Relaxed structures: P-4m2 InGaAs2(100) [zincblende (110)] on Pnma LaYO3(100)

2 cells of InGaAs2(100) on 1 of LaYO3(100), with [001] along [001]; the film is strained by +2.8% and −1.0% in the plane and −0.1% along its normal. The learned potential PET-MAD placed the film on the substrate, for up to three pairs of terminations. DFT then relaxed up to 6 Å on each side of the interface, with the rest of the substrate held and the rest of the film rigid, and the same atoms of each slab alone.

The interface (24 As, 12 Ga, 12 In, 12 La, 36 O and 12 Y atoms), relaxed in r2SCAN+rVV10:
108
Lattice="5.8676 0 0 0 8.4871 0 0 0 56" pbc="T T F"
O 5.118 0.135 7.301
O 5.119 4.106 7.303
O 2.282 2.12 7.769
La 5.817 6.365 7.952
Y 3.102 0.098 8.162
Y 3.101 4.144 8.164
La 0.062 2.122 8.255
O 3.574 6.364 8.373
O 1.266 4.877 9.325
O 1.265 7.856 9.322
O 4.008 0.545 10.035
O 4.009 3.692 10.034
O 0.772 2.121 10.713
La 2.799 6.365 10.798
Y 0.029 0.01 11.117
Y 0.031 4.232 11.117
O 5.147 6.366 11.418
La 3.021 2.121 11.477
O 1.808 4.83 12.321
O 1.808 7.901 12.321
O 4.741 0.587 13.002
O 4.741 3.657 13.002
O 2.17 2.122 13.816
La 0.093 6.365 13.878
Y 2.934 0 14.18
Y 2.934 4.244 14.18
La 5.774 2.122 14.482
O 3.697 6.365 14.544
O 1.126 4.83 15.358
O 1.126 7.901 15.358
O 4.06 0.587 16.039
O 4.06 3.657 16.039
O 0.764 2.122 16.853
La 2.841 6.365 16.915
Y 0 0 17.217
Y 0 4.244 17.217
La 3.027 2.122 17.519
O 5.104 6.365 17.581
O 1.808 4.83 18.395
O 1.808 7.901 18.395
O 4.741 0.587 19.076
O 4.741 3.657 19.076
O 2.219 2.121 20.046
Y 2.933 4.255 20.18
La 0.029 6.364 20.215
Y 2.934 8.472 20.181
O 3.568 6.364 20.53
La 5.746 2.118 20.57
O 1.224 4.724 21.532
O 1.22 8.009 21.526
O 4.154 0.518 22.049
O 4.148 3.73 22.057
O 5.263 6.365 22.749
O 0.561 2.12 22.883
La 2.929 6.354 22.879
La 2.808 2.118 23.119
Y 0.016 4.309 23.354
Y 0.017 8.418 23.351
O 2.066 4.413 24.291
O 2.068 8.289 24.286
As 4.388 2.096 25.696
As 4.48 6.337 25.753
Ga 3 4.303 25.922
Ga 3.003 8.384 25.916
In 0.011 2.09 27.846
As 1.569 4.211 27.921
In 0.023 6.335 27.924
As 1.571 8.457 27.918
As 4.291 2.09 29.94
Ga 2.95 4.203 29.966
As 4.265 6.334 29.968
Ga 2.949 8.465 29.965
In 0.019 2.084 32.022
As 1.574 4.207 32.021
In 0.019 6.328 32.022
As 1.574 8.451 32.021
As 4.28 2.104 34.084
Ga 2.946 4.225 34.084
As 4.28 6.348 34.084
Ga 2.946 8.469 34.084
In 0.019 2.084 36.148
As 1.574 4.207 36.147
In 0.019 6.328 36.148
As 1.574 8.451 36.147
As 4.28 2.104 38.211
Ga 2.946 4.225 38.211
As 4.28 6.348 38.211
Ga 2.946 8.469 38.211
In 0.019 2.084 40.274
As 1.574 4.207 40.274
In 0.019 6.328 40.274
As 1.574 8.451 40.274
As 4.28 2.104 42.337
Ga 2.946 4.225 42.337
As 4.28 6.348 42.337
Ga 2.946 8.469 42.337
In 0.022 2.102 44.386
As 1.594 4.225 44.404
In 0.022 6.346 44.386
As 1.594 8.468 44.404
As 4.274 2.1 46.483
Ga 2.935 4.222 46.516
As 4.274 6.344 46.483
Ga 2.935 8.466 46.516
In 0.438 2.098 48.095
In 0.438 6.341 48.095
As 1.804 4.218 48.708
As 1.804 8.461 48.708

The strained slab of P-4m2 InGaAs2(100) [zincblende (110)] alone (24 As, 12 Ga and 12 In atoms), relaxed in r2SCAN+rVV10:
48
Lattice="5.8676 0 0 0 8.4871 0 0 0 38.4" pbc="T T F"
As 4.401 2.083 7.61
As 4.4 6.326 7.61
Ga 3.338 4.204 8.382
Ga 3.338 8.448 8.382
In 5.847 2.083 9.842
In 5.847 6.327 9.842
As 1.54 4.205 10.031
As 1.54 8.448 10.031
As 4.294 2.082 11.999
As 4.294 6.326 11.999
Ga 2.951 4.204 12.073
Ga 2.951 8.448 12.073
In 0.006 2.075 14.103
As 1.561 4.198 14.102
In 0.006 6.318 14.103
As 1.561 8.441 14.102
As 4.267 2.095 16.166
Ga 2.933 4.216 16.166
As 4.267 6.338 16.166
Ga 2.933 8.459 16.166
In 0.006 2.075 18.229
As 1.561 4.198 18.229
In 0.006 6.318 18.229
As 1.561 8.441 18.229
As 4.267 2.095 20.292
Ga 2.933 4.216 20.292
As 4.267 6.338 20.292
Ga 2.933 8.459 20.292
In 0.006 2.075 22.355
As 1.561 4.198 22.355
In 0.006 6.318 22.355
As 1.561 8.441 22.355
As 4.267 2.095 24.418
Ga 2.933 4.216 24.418
As 4.267 6.338 24.418
Ga 2.933 8.459 24.418
In 0.009 2.092 26.468
As 1.581 4.215 26.486
In 0.009 6.336 26.468
As 1.581 8.459 26.486
As 4.262 2.091 28.564
Ga 2.922 4.212 28.598
As 4.262 6.334 28.564
Ga 2.922 8.456 28.598
In 0.425 2.088 30.177
In 0.425 6.332 30.177
As 1.791 4.208 30.789
As 1.791 8.452 30.789

The interface (24 As, 12 Ga, 12 In, 12 La, 36 O and 12 Y atoms), relaxed in r2SCAN+rVV10:
108
Lattice="5.8676 0 0 0 8.4871 0 0 0 56" pbc="T T F"
O 5.118 0.135 7.16
O 5.119 4.106 7.163
O 2.282 2.12 7.628
La 5.817 6.365 7.811
Y 3.102 0.098 8.021
Y 3.101 4.144 8.023
La 0.062 2.122 8.115
O 3.574 6.364 8.232
O 1.266 4.877 9.185
O 1.265 7.856 9.181
O 4.008 0.545 9.894
O 4.009 3.692 9.893
O 0.772 2.121 10.572
La 2.799 6.365 10.657
Y 0.029 0.01 10.976
Y 0.031 4.232 10.976
La 3.021 2.121 11.337
O 5.147 6.366 11.277
O 1.808 4.83 12.18
O 1.808 7.901 12.18
O 4.741 0.587 12.861
O 4.741 3.657 12.861
O 2.17 2.122 13.675
La 0.093 6.365 13.737
Y 2.934 0 14.039
Y 2.934 4.244 14.039
La 5.774 2.122 14.341
O 3.697 6.365 14.403
O 1.126 4.83 15.217
O 1.126 7.901 15.217
O 4.06 0.587 15.898
O 4.06 3.657 15.898
O 0.764 2.122 16.712
La 2.841 6.365 16.774
Y 0 0 17.076
Y 0 4.244 17.076
La 3.027 2.122 17.378
O 5.104 6.365 17.44
O 1.808 4.83 18.254
O 1.808 7.901 18.254
O 4.741 0.587 18.935
O 4.741 3.657 18.935
O 2.208 2.121 19.858
La 0.036 6.365 20.002
Y 2.934 4.245 20.056
Y 2.934 8.484 20.056
La 5.749 2.121 20.439
O 3.587 6.364 20.392
O 1.181 4.742 21.343
O 1.18 7.987 21.342
O 4.161 0.553 21.916
O 4.161 3.688 21.917
La 2.923 6.362 22.745
O 5.228 6.364 22.742
O 0.612 2.12 22.76
La 2.853 2.12 23.091
Y 0.047 4.311 23.196
Y 0.047 8.417 23.195
O 2.104 4.442 24.062
O 2.103 8.279 24.061
As 4.552 2.111 25.731
As 4.697 6.354 25.808
In 3.011 4.328 25.988
In 3.011 8.384 25.986
Ga 5.786 2.108 27.874
As 1.254 4.232 27.907
As 1.254 8.472 27.906
Ga 5.779 6.352 27.973
In 2.875 0.002 29.974
As 4.454 2.107 29.969
In 2.875 4.211 29.974
As 4.416 6.35 30.016
Ga 5.81 2.11 32.046
As 1.276 4.232 32.046
Ga 5.81 6.353 32.046
As 1.276 8.476 32.046
As 4.438 2.092 34.109
In 2.882 4.212 34.11
As 4.438 6.335 34.109
In 2.882 8.456 34.11
Ga 5.81 2.11 36.172
As 1.276 4.232 36.172
Ga 5.81 6.353 36.172
As 1.276 8.476 36.172
As 4.438 2.092 38.236
In 2.882 4.212 38.236
As 4.438 6.335 38.236
In 2.882 8.456 38.236
Ga 5.81 2.11 40.299
As 1.276 4.232 40.299
Ga 5.81 6.353 40.299
As 1.276 8.476 40.299
As 4.438 2.092 42.362
In 2.882 4.212 42.362
As 4.438 6.335 42.362
In 2.882 8.456 42.362
Ga 5.827 2.098 44.396
Ga 5.827 6.341 44.396
As 1.306 4.219 44.458
As 1.306 8.463 44.458
As 4.423 2.094 46.44
As 4.423 6.337 46.44
In 2.856 4.216 46.621
In 2.856 8.459 46.621
Ga 0.337 2.093 48.102
Ga 0.337 6.337 48.102
As 1.413 4.213 48.855
As 1.413 8.457 48.855

The strained slab of P-4m2 InGaAs2(100) [zincblende (110)] alone (24 As, 12 Ga and 12 In atoms), relaxed in r2SCAN+rVV10:
48
Lattice="5.8676 0 0 0 8.4871 0 0 0 38.4" pbc="T T F"
As 4.658 2.095 7.614
As 4.658 6.339 7.614
In 3.294 4.217 8.227
In 3.294 8.461 8.227
Ga 5.785 2.096 9.803
As 1.263 4.217 9.836
Ga 5.785 6.339 9.803
As 1.263 8.461 9.836
As 4.454 2.093 11.914
In 2.885 4.215 11.927
As 4.454 6.337 11.914
In 2.885 8.459 11.927
Ga 5.805 2.094 13.981
As 1.271 4.217 13.981
Ga 5.805 6.338 13.981
As 1.271 8.46 13.981
As 4.433 2.076 16.044
In 2.877 4.197 16.045
As 4.433 6.32 16.044
In 2.877 8.441 16.045
Ga 5.805 2.094 18.108
As 1.271 4.217 18.108
Ga 5.805 6.338 18.108
As 1.271 8.46 18.108
As 4.433 2.076 20.171
In 2.877 4.197 20.171
As 4.433 6.32 20.171
In 2.877 8.441 20.171
Ga 5.805 2.094 22.234
As 1.271 4.217 22.234
Ga 5.805 6.338 22.234
As 1.271 8.46 22.234
As 4.433 2.076 24.297
In 2.877 4.197 24.298
As 4.433 6.32 24.297
In 2.877 8.441 24.298
Ga 5.822 2.082 26.331
Ga 5.822 6.326 26.331
As 1.301 4.204 26.394
As 1.301 8.447 26.394
As 4.418 2.078 28.375
As 4.418 6.322 28.375
In 2.851 4.2 28.556
In 2.851 8.444 28.556
Ga 0.332 2.078 30.038
Ga 0.332 6.321 30.038
As 1.408 4.198 30.791
As 1.408 8.441 30.791
